Relaxed point defects in Sb2AsS2 (C2/m)

Each is one defect in a periodic cell, named by the atoms that it adds and removes. Nearby atoms may have rearranged, and its site needn't be the most stable one. Unless it was free, the lattice is the bulk crystal's, which may come from another functional.

One interstitial Na atom (As10NaS20Sb20, atomic moments summing to 0.5 μB), loosely relaxed in r2SCAN+rVV10:
51
Lattice="10.8852 0 -0.1349 5.4426 -9.8759 -0.0675 -5.3481 0 -11.3475" pbc="T T T"
Sb 1.231 -1.941 -11.12
S 9.515 -7.894 -10.705
S 3.88 -1.985 -10.711
S 4.075 -5.934 -10.63
S -1.428 -3.894 -10.583
S -1.444 -0.069 -10.584
Sb 7.028 -3.888 -10.425
Sb -3.877 -0.037 -10.32
Sb 7.128 -7.759 -10.218
Sb 1.686 -6.019 -10.142
S 1.902 -7.96 -8.455
S 7.37 -5.845 -8.519
S 7.261 -1.963 -8.526
Na 2.22 -1.964 -8.418
S 7.37 -9.382 -8.3
S 1.925 -4.419 -8.22
Sb 4.296 -7.915 -7.666
Sb 9.771 -5.927 -7.703
Sb -1.232 -1.966 -7.703
Sb 9.777 -9.712 -7.641
Sb 4.366 -4.104 -7.571
As 9.445 -3.908 -5.97
As 3.999 -1.974 -5.863
As 9.464 -7.808 -5.777
As -1.453 -0.034 -5.833
As 12.467 -9.865 -5.693
As 4.032 -6.024 -5.734
As 7.038 -7.865 -5.596
As 1.596 -5.965 -5.55
As 7.035 -3.965 -5.631
As 1.58 -1.983 -5.52
Sb 12.195 -7.904 -3.86
Sb 6.773 -9.853 -3.792
Sb 6.752 -5.912 -3.782
Sb 6.79 -1.981 -3.822
Sb 1.333 -3.985 -3.727
S 9.151 -5.918 -3.074
S 3.734 -3.97 -3.089
S 9.216 -1.985 -3.131
S 3.735 -0.004 -3.077
S 3.721 -7.927 -3.011
S 12.429 -9.861 -1.264
Sb 9.404 -7.888 -1.283
Sb 3.973 -5.954 -1.22
S 6.974 -3.944 -1.153
Sb 9.462 -3.882 -1.223
Sb 3.884 -1.985 -1.199
Sb 9.482 -0.07 -1.243
S 12.436 -5.869 -1.05
S 6.983 -7.952 -0.994
S 1.356 -1.974 -0.883

One interstitial Cu atom (As10CuS20Sb20, charge +1), loosely relaxed in r2SCAN+rVV10:
51
Lattice="10.8852 0 -0.1349 5.4426 -9.8759 -0.0675 -5.3481 0 -11.3475" pbc="T T T"
S 9.464 -7.885 -10.668
S 4.046 -5.938 -10.676
S 4.042 -9.868 -10.625
S 4.035 -1.994 -10.605
Sb 1.627 -5.968 -10.547
S -1.411 -3.984 -10.539
Sb 7.042 -7.92 -10.358
Sb 7.049 -3.974 -10.367
Sb 1.619 -1.94 -10.32
Sb -3.816 -0.093 -10.274
S 7.286 -9.868 -8.519
S 7.207 -5.92 -8.521
S 7.292 -1.975 -8.53
S 1.912 -7.918 -8.446
S 1.913 -3.894 -8.417
Sb 9.691 -9.865 -7.788
Cu 1.172 -5.909 -7.778
Sb 4.295 -7.912 -7.654
Sb 9.54 -5.927 -7.68
Sb 4.305 -3.941 -7.659
Sb -1.195 -1.987 -7.64
As 9.366 -7.928 -5.921
As 9.36 -3.93 -5.921
As 3.973 -1.946 -5.877
As 4.054 -5.926 -5.818
As -1.478 -0.029 -5.797
As 6.987 -0.004 -5.673
As 6.959 -7.915 -5.617
As 6.956 -3.936 -5.619
As 1.555 -1.967 -5.61
As 1.649 -5.912 -5.452
Sb 12.162 -7.949 -3.878
Sb 6.704 -5.927 -3.803
Sb 6.685 -1.954 -3.822
Sb 1.242 -0.022 -3.757
Sb 1.288 -3.88 -3.728
S 9.14 -5.922 -3.15
S 9.096 -1.961 -3.117
S 3.659 -0.019 -3.055
S 3.667 -7.941 -3.029
S 3.682 -3.924 -3.031
Sb 14.838 -9.869 -1.328
Sb 9.409 -7.893 -1.327
Sb 9.4 -3.943 -1.312
Sb 3.913 -5.918 -1.169
Sb 3.961 -1.965 -1.201
S 6.971 -7.907 -1.042
S 12.38 -5.918 -1.026
S 6.967 -3.944 -1.007
S 1.524 -1.958 -0.871
S 6.966 -0.014 -0.926

One interstitial Cu atom (As10CuS20Sb20, charge +3), loosely relaxed in r2SCAN+rVV10:
51
Lattice="10.8852 0 -0.1349 5.4426 -9.8759 -0.0675 -5.3481 0 -11.3475" pbc="T T T"
S 9.468 -7.898 -10.668
S 4.049 -5.937 -10.673
S 4.043 -9.87 -10.623
Sb 1.628 -5.951 -10.583
S 4.033 -1.994 -10.596
S -1.409 -3.98 -10.541
Sb 7.043 -7.906 -10.381
Sb 7.049 -3.974 -10.391
Sb 1.612 -1.918 -10.35
Sb -3.817 -0.093 -10.298
S 7.263 -1.974 -8.552
S 1.882 -7.915 -8.467
S 7.214 -5.929 -8.549
S 1.91 -3.906 -8.456
S 1.798 -0.002 -8.47
Cu 1.154 -5.899 -7.792
Sb 4.181 -0.024 -7.72
Sb 4.238 -7.926 -7.642
Sb 9.511 -5.956 -7.638
Sb 4.262 -3.961 -7.622
Sb -1.25 -1.995 -7.631
As 9.349 -7.956 -5.911
As 9.341 -3.934 -5.922
As 3.942 -1.958 -5.862
As 3.996 -5.944 -5.806
As -1.504 -0.037 -5.791
As 12.421 -9.864 -5.724
As 6.956 -7.896 -5.605
As 6.953 -3.926 -5.609
As 1.543 -1.959 -5.578
As 1.606 -5.905 -5.431
Sb 6.746 -9.869 -3.812
Sb 12.191 -7.939 -3.848
Sb 6.783 -5.899 -3.793
Sb 6.748 -1.93 -3.813
Sb 1.32 -3.868 -3.701
S 9.19 -5.913 -3.148
S 9.135 -1.955 -3.11
S 3.701 -0.01 -3.056
S 3.691 -7.933 -3.027
S 3.708 -3.931 -3.03
Sb 14.853 -9.87 -1.304
Sb 9.43 -7.906 -1.302
Sb 9.429 -3.948 -1.298
Sb 3.924 -5.929 -1.179
Sb 3.979 -1.98 -1.183
S 6.978 -7.887 -1.067
S 12.389 -5.917 -1.041
S 6.982 -3.961 -1.043
S 6.971 -0.018 -0.956
S 1.534 -1.957 -0.902

One interstitial Cu atom (As10CuS20Sb20, charge -1), loosely relaxed in r2SCAN+rVV10:
51
Lattice="10.8852 0 -0.1349 5.4426 -9.8759 -0.0675 -5.3481 0 -11.3475" pbc="T T T"
Sb 0.966 -1.93 -11.16
S 9.521 -7.956 -10.621
S -1.451 -3.858 -10.6
S 4.099 -1.982 -10.64
S -1.476 -0.116 -10.625
S 4.067 -5.854 -10.497
Sb 7.006 -3.895 -10.392
Sb -3.913 -0.043 -10.317
Sb 7.141 -7.896 -10.171
Sb 1.683 -5.877 -10.042
Cu 2.429 -1.964 -9.147
S 7.369 -5.938 -8.485
S 7.264 -1.969 -8.503
S 1.907 -7.858 -8.399
S 7.391 -9.833 -8.3
S 1.923 -3.956 -8.213
Sb 4.31 -7.893 -7.691
Sb 9.786 -5.939 -7.726
Sb -1.212 -1.964 -7.731
Sb 9.776 -9.859 -7.614
Sb 4.344 -3.961 -7.544
As 9.475 -3.914 -5.985
As -1.427 -0.02 -5.852
As 9.488 -7.84 -5.844
As 4.045 -5.985 -5.787
As 7.057 -7.878 -5.672
As 4.039 -1.973 -5.725
As 1.61 -5.95 -5.601
As 7.07 -3.94 -5.622
As 7.059 -0.012 -5.6
As 1.614 -1.973 -5.541
Sb 12.201 -7.884 -3.89
Sb 6.749 -9.828 -3.839
Sb 6.76 -5.932 -3.835
Sb 1.312 -3.988 -3.761
Sb 6.832 -1.988 -3.765
S 9.162 -9.756 -3.147
S 9.138 -5.946 -3.076
S 3.708 -4.105 -3.097
S 9.244 -1.992 -3.091
S 3.712 -7.916 -3.008
Sb 9.353 -7.868 -1.326
S 12.435 -9.87 -1.239
Sb 3.936 -6.003 -1.239
Sb 3.791 -1.996 -1.229
Sb 9.486 -0.131 -1.159
S 6.98 -3.929 -1.107
Sb 9.459 -3.856 -1.091
S 6.95 -7.867 -0.904
S 12.414 -5.964 -0.947
S 1.205 -1.949 -0.81

One interstitial Cu atom (As10CuS20Sb20, atomic moments summing to 0.6 μB), loosely relaxed in r2SCAN+rVV10:
51
Lattice="10.8852 0 -0.1349 5.4426 -9.8759 -0.0675 -5.3481 0 -11.3475" pbc="T T T"
Sb 1.004 -1.941 -11.145
S 9.516 -7.935 -10.651
S 4.092 -1.979 -10.704
S 4.072 -5.892 -10.556
S -1.448 -0.055 -10.565
S -1.433 -3.905 -10.537
Sb 7.03 -3.926 -10.349
Sb 7.13 -7.903 -10.175
Sb -3.87 -0.023 -10.234
Sb 1.679 -5.913 -10.092
Cu 2.479 -1.981 -9.126
S 7.36 -5.96 -8.462
S 7.286 -1.96 -8.478
S 1.913 -7.863 -8.392
S 7.411 -9.834 -8.347
S 1.929 -3.984 -8.263
Sb 4.321 -7.893 -7.663
Sb 9.775 -5.944 -7.725
Sb -1.19 -1.962 -7.704
Sb 9.806 -9.847 -7.618
Sb 4.352 -3.981 -7.562
As 9.467 -3.924 -5.979
As 9.477 -7.852 -5.837
As 4.034 -5.972 -5.78
As 4.037 -1.981 -5.759
As -1.425 -0.018 -5.826
As 12.496 -9.864 -5.683
As 7.053 -7.885 -5.653
As 1.605 -5.939 -5.592
As 7.06 -3.954 -5.645
As 1.607 -1.964 -5.584
Sb 6.725 -9.853 -3.851
Sb 12.193 -7.877 -3.88
Sb 6.753 -5.928 -3.825
Sb 1.273 -3.955 -3.793
Sb 6.791 -1.985 -3.822
S 9.127 -9.853 -3.107
S 9.13 -5.958 -3.081
S 9.209 -1.99 -3.12
S 3.7 -7.887 -3.004
S 3.663 -3.995 -3.05
Sb 3.766 -1.975 -1.265
S 12.429 -9.855 -1.227
Sb 9.357 -7.851 -1.247
Sb 3.928 -5.976 -1.171
Sb 9.452 -3.87 -1.183
Sb 9.476 -0.089 -1.231
S 6.98 -3.957 -1.096
S 6.947 -7.877 -0.895
S 12.4 -5.932 -0.94
S 1.304 -1.972 -0.806

One interstitial Cu atom (As10CuS20Sb20, charge +2, atomic moments summing to 0.6 μB), relaxed in r2SCAN+rVV10:
51
Lattice="10.8852 0 -0.1349 5.4426 -9.8759 -0.0675 -5.3481 0 -11.3475" pbc="T T T"
S 9.463 -7.889 -10.665
S 4.044 -5.938 -10.669
S 4.038 -9.871 -10.629
Sb 1.625 -5.969 -10.563
S 4.03 -1.996 -10.605
S -1.412 -3.986 -10.541
Sb 7.04 -7.922 -10.371
Sb 7.048 -3.98 -10.379
Sb 1.612 -1.935 -10.331
Sb -3.82 -0.103 -10.283
S 7.272 -9.874 -8.526
S 1.906 -7.92 -8.456
S 7.222 -5.927 -8.532
S 7.283 -1.979 -8.537
S 1.913 -3.889 -8.425
Cu 1.18 -5.905 -7.785
Sb 9.536 -5.94 -7.655
Sb 4.224 -0.007 -7.719
Sb 4.274 -7.917 -7.643
Sb 4.285 -3.942 -7.636
Sb -1.215 -1.985 -7.635
As 9.363 -7.942 -5.916
As 9.358 -3.927 -5.922
As 3.966 -1.946 -5.863
As 4.028 -5.931 -5.811
As -1.487 -0.032 -5.792
As 12.429 -9.871 -5.738
As 6.963 -7.904 -5.619
As 6.961 -3.93 -5.621
As 1.555 -1.964 -5.602
As 1.63 -5.908 -5.443
Sb 12.172 -7.945 -3.869
Sb 6.738 -5.912 -3.809
Sb 6.714 -1.942 -3.825
Sb 1.27 -0.008 -3.763
Sb 1.299 -3.873 -3.723
S 9.157 -5.918 -3.149
S 9.11 -1.958 -3.11
S 3.675 -0.012 -3.052
S 3.671 -7.939 -3.028
S 3.687 -3.927 -3.03
Sb 14.839 -9.868 -1.322
Sb 9.417 -7.895 -1.316
Sb 9.407 -3.947 -1.302
Sb 3.912 -5.922 -1.17
Sb 3.963 -1.968 -1.198
S 6.972 -7.899 -1.049
S 12.379 -5.917 -1.03
S 6.968 -3.953 -1.018
S 1.524 -1.958 -0.885
S 6.963 -0.013 -0.938

One interstitial N atom (As10NS20Sb20, charge -3), loosely relaxed in r2SCAN+rVV10:
51
Lattice="10.8852 0 -0.1349 5.4426 -9.8759 -0.0675 -5.3481 0 -11.3475" pbc="T T T"
S 9.504 -7.968 -10.767
S 4.102 -9.862 -10.729
Sb 1.403 -9.798 -10.685
Sb 6.983 -7.899 -10.7
S 4.162 -6.086 -10.633
S 3.919 -1.893 -10.553
S -1.446 -3.891 -10.466
Sb 1.431 -1.808 -10.37
Sb 7.042 -3.92 -10.22
Sb 1.821 -5.912 -9.96
S 7.211 -9.744 -8.609
S 7.302 -5.9 -8.531
N 2.468 -4.556 -8.514
S 7.17 -2.016 -8.474
S 1.91 -7.964 -8.374
S 1.252 -3.405 -8.402
Sb 9.598 -9.87 -7.939
Sb 9.678 -5.911 -7.843
Sb 4.375 -4.095 -7.773
Sb 4.287 -7.962 -7.691
Sb -1.329 -1.965 -7.682
As 3.969 -2.01 -6.067
As 9.461 -7.917 -6.033
As 9.461 -3.952 -6.002
As 4.121 -5.961 -5.871
As -1.439 -0.044 -5.784
As 12.485 -9.873 -5.663
As 7.043 -3.96 -5.698
As 7.065 -7.934 -5.631
As 1.681 -5.945 -5.646
As 1.587 -1.962 -5.614
Sb 12.305 -7.867 -3.851
Sb 6.784 -5.919 -3.878
Sb 1.396 -3.966 -3.825
Sb 6.826 -2.012 -3.814
Sb 1.403 -0.04 -3.721
S 3.847 -7.83 -3.074
S 9.174 -5.873 -3.13
S 3.769 -3.944 -3.088
S 9.197 -2.086 -3.143
S 3.799 -0.056 -3.068
Sb 4.018 -5.918 -1.328
Sb 9.36 -3.973 -1.35
S 12.347 -9.652 -1.181
Sb 9.52 -8.007 -1.183
S 12.475 -5.888 -1.15
Sb 4.039 -1.89 -1.085
S 6.992 -7.954 -1.005
Sb 9.538 -0.005 -1.032
S 6.989 -3.951 -0.851
S 1.549 -1.892 -0.94

One interstitial N atom (As10NS20Sb20, charge -1), loosely relaxed in r2SCAN+rVV10:
51
Lattice="10.8852 0 -0.1349 5.4426 -9.8759 -0.0675 -5.3481 0 -11.3475" pbc="T T T"
S 9.516 -7.9 -10.625
S -1.405 -3.97 -10.551
S 4.161 -5.959 -10.512
S 4.139 -1.939 -10.509
S -1.359 0.001 -10.474
Sb 7.04 -3.996 -10.373
Sb 7.1 -7.974 -10.322
Sb 1.734 -5.81 -10.268
Sb 1.717 -2.144 -10.317
Sb 1.67 -9.867 -10.233
S 7.327 -5.936 -8.481
S 7.344 -1.964 -8.477
S 1.919 -0.057 -8.454
S 1.903 -7.854 -8.388
S 1.955 -3.93 -8.36
Sb 9.742 -9.863 -7.793
Sb 4.303 -7.9 -7.663
Sb 9.713 -5.915 -7.75
Sb 4.364 -3.942 -7.615
Sb -1.155 -1.983 -7.63
As 9.442 -7.897 -5.944
As 9.416 -3.946 -5.917
As 12.487 -9.86 -5.766
As 4.008 -5.929 -5.825
As 4.03 -1.935 -5.85
As -1.422 -0.014 -5.802
As 7.049 -7.898 -5.652
As 1.588 -5.906 -5.568
As 7.002 -3.953 -5.606
As 1.605 -1.965 -5.569
Sb 12.187 -7.911 -3.918
Sb 6.739 -9.849 -3.835
Sb 6.686 -5.934 -3.786
Sb 6.67 -1.943 -3.82
Sb 1.27 -3.932 -3.743
S 9.124 -9.849 -3.089
S 3.687 -7.938 -3.051
S 9.06 -5.846 -2.98
S 3.659 -3.945 -2.989
S 9.051 -2.053 -2.96
S 6.289 -3.939 -1.585
Sb 14.841 -9.868 -1.359
Sb 9.389 -7.904 -1.296
Sb 3.966 -5.881 -1.123
Sb 3.948 -2.014 -1.123
S 12.376 -5.896 -0.962
Sb 9.503 -3.941 -1.024
S 6.992 -7.859 -0.908
S 6.992 -0.014 -0.915
S 1.48 -1.981 -0.818
N 7.461 -3.959 -0.357

One interstitial N atom (As10NS20Sb20, charge +1), loosely relaxed in r2SCAN+rVV10:
51
Lattice="10.8852 0 -0.1349 5.4426 -9.8759 -0.0675 -5.3481 0 -11.3475" pbc="T T T"
S 9.464 -7.961 -10.644
S -1.439 -3.938 -10.576
S 3.98 -1.995 -10.598
S 3.987 -5.946 -10.541
S -1.462 -0.043 -10.549
Sb 7.046 -7.864 -10.353
Sb 1.589 -6.15 -10.367
Sb 7.021 -3.956 -10.371
Sb 1.55 -1.876 -10.318
Sb -3.876 -0.158 -10.108
S 7.235 -9.847 -8.485
S 7.343 -5.925 -8.514
S 7.174 -2.046 -8.505
S 1.846 -7.997 -8.418
S 1.895 -3.597 -8.164
Sb 9.637 -9.86 -7.826
Sb 9.742 -5.933 -7.767
Sb 4.263 -7.897 -7.739
Sb -1.132 -2.069 -7.726
Sb 4.38 -3.943 -7.575
N 0.975 -2.948 -6.918
As 9.425 -7.92 -5.958
As 9.427 -3.943 -5.98
As 4.153 -1.929 -5.857
As -1.371 -0.065 -5.902
As 6.995 -7.833 -5.776
As 3.968 -5.982 -5.84
As 7.009 -3.959 -5.671
As 7.107 -0.063 -5.661
As 1.552 -6.008 -5.546
As 1.811 -2.171 -5.419
Sb 6.47 -9.785 -4.029
Sb 12.229 -8.003 -3.876
Sb 6.711 -5.929 -3.87
Sb 6.771 -2.007 -3.82
Sb 1.285 -4.15 -3.608
S 8.915 -9.834 -3.106
S 3.742 -7.933 -3.056
S 9.107 -5.961 -3.108
S 9.145 -2.027 -3.073
S 3.693 -4.005 -3.029
Sb 9.321 -7.911 -1.34
Sb 3.94 -5.906 -1.218
Sb 9.308 -3.946 -1.204
Sb 3.873 -1.918 -1.162
Sb 9.389 -0.019 -1.207
S 12.396 -5.968 -1.079
S 12.397 -9.866 -1.032
S 6.885 -7.843 -0.917
S 6.896 -3.948 -0.904
S 1.448 -2.005 -0.858

One interstitial N atom (As10NS20Sb20, charge +3), loosely relaxed in r2SCAN+rVV10:
51
Lattice="10.8852 0 -0.1349 5.4426 -9.8759 -0.0675 -5.3481 0 -11.3475" pbc="T T T"
S 9.442 -7.874 -10.689
S 3.981 -9.868 -10.579
S 4.03 -5.918 -10.611
S 4.011 -1.906 -10.637
S -1.449 -3.948 -10.537
Sb 7.01 -7.862 -10.406
Sb 1.61 -5.826 -10.424
Sb 7.011 -4.058 -10.288
Sb -3.869 -0.205 -10.345
Sb 1.604 -1.901 -10.226
S 7.311 -9.856 -8.512
S 7.161 -5.965 -8.54
S 1.821 -3.846 -8.471
S 7.254 -2.001 -8.518
S 1.879 -7.575 -8.135
Sb 9.714 -9.871 -7.802
Sb 9.709 -6.01 -7.833
Sb 4.209 -3.87 -7.793
Sb -1.214 -1.906 -7.74
Sb 4.401 -7.844 -7.562
N 1.006 -6.744 -6.985
As 9.517 -3.938 -6.105
As 9.439 -7.892 -5.968
As 4.187 -5.8 -5.895
As 3.996 -1.951 -5.899
As -1.455 -0.02 -5.785
As 7.033 -7.864 -5.697
As 7.131 -3.991 -5.726
As 1.573 -1.865 -5.737
As 7.012 -0.034 -5.624
As 1.846 -6.076 -5.44
Sb 1.042 -3.822 -4.018
Sb 6.726 -9.822 -3.898
Sb 6.823 -5.891 -3.863
Sb 6.834 -2.039 -3.859
Sb 12.209 -8.088 -3.691
S 3.728 -7.864 -3.084
S 9.199 -5.929 -3.126
S 9.195 -2.009 -3.106
S 3.436 -3.895 -3.047
S 3.676 -0.001 -3.041
Sb 14.806 -9.864 -1.333
Sb 9.322 -7.911 -1.259
Sb 9.409 -4.007 -1.268
S 12.367 -9.85 -1.22
Sb 3.853 -5.867 -1.239
Sb 3.891 -1.98 -1.229
S 6.898 -7.808 -0.974
S 12.323 -5.937 -1.008
S 6.947 -4.002 -0.972
S 1.441 -1.883 -0.886

One interstitial N atom (As10NS20Sb20, charge -2, atomic moments summing to 0.6 μB), loosely relaxed in r2SCAN+rVV10:
51
Lattice="10.8852 0 -0.1349 5.4426 -9.8759 -0.0675 -5.3481 0 -11.3475" pbc="T T T"
S 4.162 -2.031 -10.851
S 9.428 -7.924 -10.661
S 3.993 -5.92 -10.681
Sb 1.558 -5.941 -10.453
S -1.403 -3.944 -10.533
S -1.398 -0.031 -10.535
Sb 6.992 -7.927 -10.424
Sb 7.052 -3.955 -10.401
Sb -3.825 -0.007 -10.295
Sb 1.83 -2.08 -9.753
S 7.073 -9.521 -8.465
S 1.777 -7.907 -8.54
S 7.228 -5.863 -8.531
S 1.71 -4.351 -8.527
S 7.282 -1.951 -8.544
N 3.138 -2.005 -8.13
Sb 4.163 -7.793 -7.789
Sb 9.61 -5.948 -7.782
Sb -1.209 -1.959 -7.683
Sb 4.295 -3.693 -7.628
Sb 4.064 -0.196 -7.609
As 4.007 -9.814 -5.971
As 9.448 -3.924 -5.974
As 9.328 -7.862 -5.923
As 3.931 -5.878 -5.912
As 12.485 -9.842 -5.737
As 6.938 -7.886 -5.616
As 1.542 -5.913 -5.564
As 7.044 -3.951 -5.625
As 1.744 -2.001 -5.477
As 4.212 -1.931 -5.533
Sb 12.183 -7.893 -3.9
Sb 6.716 -5.918 -3.79
Sb 6.744 -1.941 -3.841
Sb 1.325 -3.97 -3.694
Sb 1.308 -0.003 -3.702
S 9.137 -6.006 -3.212
S 9.184 -1.938 -3.158
S 3.705 -7.861 -3.088
S 3.715 -0.014 -3.055
S 3.736 -3.988 -3.023
Sb 9.405 -7.878 -1.355
Sb 9.366 -3.92 -1.328
Sb 9.335 -0.033 -1.262
Sb 3.938 -5.984 -1.241
S 6.994 -8.002 -1.103
S 12.409 -5.859 -1.106
S 6.961 -3.951 -1.051
Sb 4.024 -1.996 -1.123
S 12.374 -9.83 -1.039
S 1.586 -1.981 -0.924

One interstitial N atom (As10NS20Sb20, atomic moments summing to 0.6 μB), loosely relaxed in r2SCAN+rVV10:
51
Lattice="10.8852 0 -0.1349 5.4426 -9.8759 -0.0675 -5.3481 0 -11.3475" pbc="T T T"
S 9.501 -7.896 -10.647
S 4.132 -5.916 -10.501
S -1.391 -3.964 -10.538
S 4.137 -1.96 -10.517
S -1.374 -0.01 -10.482
Sb 7.082 -7.949 -10.361
Sb 7.062 -3.979 -10.319
Sb 1.716 -5.855 -10.218
Sb 1.719 -2.084 -10.25
Sb -3.79 -0.005 -10.192
S 7.325 -5.93 -8.481
S 7.335 -1.976 -8.472
S 1.914 -0.069 -8.466
S 1.879 -7.835 -8.392
S 1.935 -3.928 -8.352
Sb 4.288 -7.884 -7.686
Sb 9.711 -5.924 -7.748
Sb 4.299 0 -7.687
Sb 4.347 -3.945 -7.618
Sb -1.159 -1.989 -7.62
As 9.434 -7.9 -5.932
As 9.419 -3.956 -5.915
As 4.002 -5.932 -5.831
As 4.015 -1.951 -5.833
As -1.425 0.001 -5.813
As 12.493 -9.858 -5.746
As 7.043 -7.915 -5.645
As 1.584 -5.906 -5.56
As 7.003 -3.958 -5.61
As 1.593 -1.968 -5.556
Sb 12.181 -7.899 -3.907
Sb 6.753 -9.861 -3.814
Sb 6.72 -5.941 -3.79
Sb 6.727 -1.962 -3.812
Sb 1.254 -3.936 -3.736
S 9.144 -9.859 -3.08
S 3.693 -7.92 -3.041
S 9.082 -5.875 -2.987
S 3.644 -3.947 -2.991
S 9.095 -2.041 -2.976
S 6.364 -3.888 -1.683
Sb 14.841 -9.851 -1.348
Sb 9.384 -7.926 -1.294
Sb 3.941 -5.901 -1.149
Sb 3.939 -2.022 -1.11
S 12.386 -5.915 -0.973
Sb 9.521 -3.933 -1.038
S 6.983 -7.867 -0.89
S 6.989 -0.016 -0.915
S 1.491 -1.972 -0.82
N 7.458 -3.932 -0.459

One interstitial N atom (As10NS20Sb20, charge +2, atomic moments summing to 0.6 μB), loosely relaxed in r2SCAN+rVV10:
51
Lattice="10.8852 0 -0.1349 5.4426 -9.8759 -0.0675 -5.3481 0 -11.3475" pbc="T T T"
S 9.445 -7.885 -10.744
S 3.981 -9.866 -10.578
S 3.995 -5.935 -10.603
S -1.464 -3.938 -10.574
S 4.015 -1.937 -10.642
Sb 1.569 -5.811 -10.452
Sb 7.021 -7.874 -10.436
Sb 7.012 -4.072 -10.283
Sb -3.861 -0.225 -10.331
Sb 1.614 -1.901 -10.215
S 7.191 -5.966 -8.55
S 7.329 -9.833 -8.524
S 1.819 -3.851 -8.463
S 7.29 -2.019 -8.511
S 1.898 -7.535 -8.094
Sb 9.73 -5.982 -7.872
Sb 9.734 -9.861 -7.788
Sb 4.224 -3.852 -7.798
Sb -1.172 -1.925 -7.712
Sb 4.421 -7.861 -7.554
N 1.031 -6.696 -6.958
As 9.51 -3.966 -6.074
As 9.437 -7.875 -5.989
As 4.201 -5.798 -5.901
As 4.008 -1.956 -5.895
As -1.459 -0.038 -5.778
As 7.026 -7.869 -5.695
As 7.106 -3.977 -5.713
As 1.578 -1.861 -5.734
As 7.003 -0.039 -5.619
As 1.878 -6.06 -5.417
Sb 1.042 -3.823 -4.009
Sb 6.697 -9.846 -3.893
Sb 6.772 -5.903 -3.86
Sb 6.78 -2.06 -3.855
Sb 12.201 -8.086 -3.717
S 9.095 -9.869 -3.12
S 3.726 -7.877 -3.079
S 9.15 -5.94 -3.109
S 3.47 -3.886 -3.069
S 9.161 -2.035 -3.109
Sb 14.799 -9.858 -1.344
Sb 9.389 -3.987 -1.27
Sb 3.906 -1.975 -1.265
S 12.362 -9.846 -1.192
Sb 9.321 -7.905 -1.247
Sb 3.87 -5.867 -1.243
S 6.902 -7.837 -0.959
S 12.334 -5.917 -1.022
S 6.936 -3.971 -0.955
S 1.454 -1.878 -0.879

One interstitial Co atom (As10CoS20Sb20, charge +3), loosely relaxed in r2SCAN+rVV10:
51
Lattice="10.8852 0 -0.1349 5.4426 -9.8759 -0.0675 -5.3481 0 -11.3475" pbc="T T T"
S 9.464 -7.839 -10.727
S 4.297 -5.725 -10.608
S 4.296 -2.155 -10.573
S -1.44 -0.032 -10.589
S -1.409 -3.94 -10.423
Sb 1.582 -9.682 -10.302
Sb 7.059 -8.074 -10.32
Sb 1.813 -5.76 -10.343
Sb 1.825 -2.094 -10.32
Sb 7.213 -3.939 -9.713
S 1.94 -7.768 -8.52
S 1.973 -0.071 -8.48
S 1.934 -3.94 -8.391
S 7.394 -1.877 -8.377
S 7.339 -5.988 -8.318
Sb 9.818 -9.867 -7.764
Sb 4.314 -7.907 -7.715
Sb 9.833 -5.938 -7.681
Sb 4.319 -3.943 -7.643
Sb -1.032 -1.956 -7.527
As 9.445 -7.93 -5.933
As 3.981 -5.951 -5.883
As 9.43 -3.946 -5.894
As 3.985 -1.939 -5.875
As 3.963 -9.823 -5.839
As 12.425 -9.815 -5.762
As 7.022 -7.921 -5.717
As 6.997 -3.922 -5.73
As 1.556 -5.929 -5.619
As 1.561 -1.918 -5.609
Sb 6.575 -5.911 -3.959
Sb 12.053 -7.877 -3.932
Sb 6.592 -1.929 -3.945
Sb 6.67 -9.84 -3.843
Sb 1.223 -3.926 -3.849
S 9.087 -1.877 -3.307
S 9.034 -5.984 -3.249
S 3.608 -3.93 -3.104
S 3.567 -7.802 -3.007
S 3.602 -0.103 -2.973
Sb 9.212 -3.925 -1.908
Sb 14.807 -9.682 -1.37
Sb 9.405 -8.068 -1.26
Sb 3.713 -5.776 -1.172
S 12.127 -5.71 -1.053
S 6.947 -3.929 -1.067
Sb 3.728 -2.116 -1.149
S 6.985 -7.84 -0.91
S 1.243 -2.144 -0.879
S 6.958 -0.031 -0.9
Co 10.888 -3.933 -0.139

One interstitial Co atom (As10CoS20Sb20, charge +1, atomic moments summing to 1.8 μB), loosely relaxed in r2SCAN+rVV10:
51
Lattice="10.8852 0 -0.1349 5.4426 -9.8759 -0.0675 -5.3481 0 -11.3475" pbc="T T T"
S 9.464 -7.896 -10.699
S 4.025 -5.956 -10.639
S -1.424 -3.968 -10.56
S 4.019 -1.995 -10.586
Sb 1.608 -6.05 -10.539
S -1.423 -0.007 -10.549
Sb 7.051 -7.923 -10.357
Sb 7.044 -4.018 -10.355
Sb 1.605 -1.923 -10.274
Sb -3.838 -0.145 -10.265
S 7.32 -9.845 -8.5
S 7.302 -5.925 -8.52
S 7.292 -1.994 -8.518
S 1.893 -7.926 -8.391
S 1.902 -3.75 -8.283
Co 1.226 -5.794 -7.895
Sb 9.73 -9.865 -7.773
Sb 4.287 -7.92 -7.658
Sb -1.192 -1.974 -7.653
Sb 9.635 -5.931 -7.646
Sb 4.326 -3.907 -7.633
As 9.396 -7.931 -5.908
As 9.391 -3.912 -5.933
As 4.065 -5.926 -5.835
As 4.01 -1.925 -5.842
As -1.461 -0.036 -5.796
As 7.002 -0.013 -5.692
As 6.983 -7.902 -5.63
As 1.655 -5.934 -5.552
As 6.984 -3.94 -5.643
As 1.579 -1.926 -5.63
Sb 12.127 -7.944 -3.929
Sb 6.71 -5.919 -3.826
Sb 1.239 -3.894 -3.824
Sb 6.678 -1.961 -3.848
Sb 1.266 -0.005 -3.76
S 9.121 -5.918 -3.116
S 3.628 -3.934 -3.055
S 9.069 -1.993 -3.087
S 3.676 -0.009 -3.053
S 3.64 -7.936 -3.048
Sb 9.405 -7.916 -1.326
Sb 9.378 -3.946 -1.26
Sb 9.355 0 -1.28
Sb 3.892 -5.932 -1.219
Sb 3.933 -1.996 -1.202
S 6.954 -7.929 -1.046
S 12.362 -5.924 -1.019
S 6.944 -3.971 -0.918
S 1.494 -1.955 -0.864
S 6.934 -0.015 -0.928
